Relaxed surfaces of MgSc8Se2S14H6 (C2)

Miller indices refer to the conventional cell with roughly a = 10.9 Å, b = 10.6 Å, c = 10.9 Å, beta = 89.2°. A slab's termination, or an adsorbate's site, needn't be the most stable one. Unless it was free, the lattice is the bulk crystal's, which may come from another functional.

A (001) slab (6 H, 1 Mg, 14 S, 8 Sc and 2 Se atoms), relaxed in r2SCAN:
31
Lattice="7.604 0 0 0.1686 7.6022 0 0 0 23.9376" pbc="T T F"
S 1.853 7.434 7.23
H 3.178 3.684 7.621
S 6.204 7.545 7.732
H 3.06 7.35 7.824
S 1.883 3.665 7.993
S 6.195 3.703 7.97
Sc 0.068 1.65 8.1
Sc 7.72 5.73 8.078
H 4.1 0.823 10.045
Sc 5.952 3.736 10.448
S 0.206 1.911 10.583
S 0.222 5.5 10.573
Se 4.018 5.53 10.608
Sc 2.087 3.736 10.69
S 4.021 1.95 10.784
Mg 0.255 7.514 11.969
S 5.734 3.626 13.153
Sc 3.991 5.598 13.248
Se 2.155 3.708 13.329
S 5.857 7.438 13.355
S 2.269 7.502 13.364
Sc 3.905 1.735 13.489
H 6.859 3.522 13.893
Sc 6.121 7.571 15.837
Sc 1.873 0.011 15.86
S 4.067 5.801 15.944
S 3.934 1.491 15.967
H 0.357 4.706 16.113
S 0.092 1.567 16.206
H 4.019 4.506 16.317
S 0.3 5.914 16.708

A (010) slab (12 H, 2 Mg, 28 S, 16 Sc and 4 Se atoms), relaxed in r2SCAN with the first 31 atoms held:
62
Lattice="10.8723 0 0 -0.0806 10.8999 0 0 0 23.8394" pbc="T T F"
S 6.647 1.166 10.123
Sc 1.461 4.031 10.112
S 9.674 4.239 10.147
S 1.118 6.661 10.147
Sc 9.33 6.869 10.112
S 4.145 9.734 10.123
S 1.447 1.456 10.248
Sc 4.01 1.515 10.232
Sc 6.782 9.385 10.232
S 9.344 9.444 10.248
S 3.953 4.006 10.304
S 6.838 6.894 10.304
H 7.418 1.828 11.008
H 3.374 9.072 11.008
H 9.03 3.5 11.073
H 1.761 7.4 11.073
Sc 1.379 1.236 12.807
S 3.989 1.474 12.807
S 1.536 3.895 12.767
Sc 4.192 4.107 12.803
Sc 6.599 6.792 12.803
S 9.255 7.005 12.767
S 6.803 9.426 12.807
Sc 9.413 9.663 12.807
Se 9.593 1.378 12.888
Se 1.199 9.522 12.888
S 6.686 4.25 12.969
S 4.105 6.65 12.969
H 0.719 4.519 13.634
H 10.073 6.381 13.634
Mg 5.436 0 14.151
S 7.328 3.58 6.481
S 3.463 7.319 6.481
H 6.414 4.501 6.827
H 4.378 6.399 6.827
Se 4.229 1.363 7.549
Se 6.562 9.537 7.549
Sc 6.918 1.245 7.607
S 9.423 1.497 7.56
Sc 9.626 3.987 7.628
S 1.241 4.325 7.642
S 9.551 6.575 7.642
Sc 1.166 6.913 7.628
S 1.369 9.403 7.56
Sc 3.874 9.655 7.607
Mg 0 0 8.785
Sc 9.273 1.559 15.439
Sc 6.94 3.887 15.373
Sc 3.852 7.013 15.373
Sc 1.518 9.341 15.439
S 1.122 1.126 15.518
S 4.27 4.312 15.533
S 6.522 6.588 15.533
S 9.67 9.774 15.518
S 6.82 1.422 15.631
S 3.971 9.478 15.631
S 9.266 3.881 15.943
S 1.525 7.019 15.943
H 1.953 1.98 16.129
H 8.839 8.92 16.129
H 3.45 3.498 16.21
H 7.342 7.402 16.21
